Relaxed structures from a DFT study of the etch step (*O)2SiCl2 + HF(g) → (*O)SiCl2F + *OH (HF breaking the Si-O back bond; once the site has reacted with 1 HCl) on amorphous SiO2 with 4.1 OH per nm²

They can include metastable forms, forms that only their symmetry keeps from distorting, and reference structures, such as a clean host or a free molecule. Many lattices were held, and may come from another functional. Learned potentials proposed many of the starting structures, and made any amorphous part.

A slab (2 Cl, 1 F, 13 H, 59 O and 29 Si atoms), relaxed in r2SCAN+rVV10 with the first 34 atoms held:
104
Lattice="12.0481 0 0 -0.1842 12.0409 0 0 0 27.5" pbc="T T F"
H 6.495 8.504 6
H 1.397 2.37 6.221
H 5.891 4.253 6.189
H 11.44 11.547 6.236
O 0.269 11.59 6.618
O 0.771 2.226 6.933
O 8.161 3.645 7.092
H 10.634 4.226 7.212
Si 6.606 3.958 7.436
Si 6.571 8.685 7.449
Si 0.771 0.764 7.654
O 7.192 10.182 7.744
H 2.94 4.14 7.884
Si 9.444 3.98 8.027
O 5.941 2.668 8.148
O 7.549 7.546 8.092
O 5.076 8.57 8.086
O 2.237 0.405 8.21
O 6.488 5.182 8.481
O 9.145 0.083 8.704
O 11.695 0.874 8.784
O 9.067 5.368 8.81
O 3.884 10.753 8.875
O 9.703 2.679 8.951
Si 7.654 6.183 8.968
Si 7.948 10.878 9
Si 3.326 0.06 9.346
Si 10.2 1.178 9.301
Si 4.285 9.267 9.312
O 8.806 9.659 9.647
O 2.968 8.441 9.835
O 6.863 11.426 10.101
O 5.329 9.28 10.562
O 2.308 11.819 10.685
Si 2.945 4.27 9.35
O 2.968 5.868 9.493
O 4.482 1.15 9.66
Si 5.346 2.521 9.65
O 4.314 3.706 10.001
O 1.713 3.581 10.187
O 7.343 6.471 10.524
Si 2.87 7.022 10.59
O 6.577 2.675 10.691
O 10.271 1.046 10.906
Si 9.269 9.522 11.197
O 1.455 6.798 11.351
O 10.817 9.901 11.392
O 4.173 7.035 11.57
Si 1.285 3.25 11.73
Si 7.149 11.529 11.708
O 11.722 3.068 11.802
O 9.016 8.037 11.752
O 9.043 3.15 11.906
Si 7.689 7.13 11.949
Si 4.992 8.41 11.92
Si 10.373 2.203 12.041
Si 7.526 2.54 12
O 7.782 0.958 12.141
O 8.376 10.547 12.067
Si 2.058 0.274 12.153
O 2.042 1.899 12.246
O 0.364 11.783 12.321
O 6.441 8.019 12.504
O 1.697 4.527 12.671
Si 11.641 10.414 12.675
O 5.953 11.178 12.744
Si 1.222 6.081 12.788
O 4.01 9.236 12.896
O 8.01 6.033 13.074
O 0.597 9.217 13.075
O 6.759 3.063 13.323
O 2.799 11.606 13.278
O 11.744 6.138 13.352
O 10.407 1.489 13.49
O 2.044 7.045 13.832
H 7.234 3.65 13.949
O 10.664 10.87 13.904
Si 3.447 10.291 13.987
Si 1.293 8.424 14.317
H 6.593 1.451 14.397
Si 6.106 11.231 14.391
Si 10.797 0.333 14.538
Si 8.247 6.209 14.675
O 6.724 0.646 14.929
Si 11.3 6.55 14.884
O 9.725 6.832 14.932
O 2.363 9.483 14.913
O 7.173 10.121 14.933
O 4.652 10.771 14.941
H 8.095 10.406 14.954
O 0.164 0.778 15.192
O 8.095 4.662 15.156
O 0.098 7.905 15.293
H 7.136 8.097 15.252
O 7.154 7.138 15.401
O 9.625 0.223 15.673
O 11.576 5.346 15.934
H 0.463 0.348 15.997
H 8.298 4.355 16.043
H 0.429 5.083 16.131
F 8.433 2.325 16.704
Si 9.097 0.924 17.014
Cl 7.592 11.794 17.966
Cl 10.663 1.319 18.243
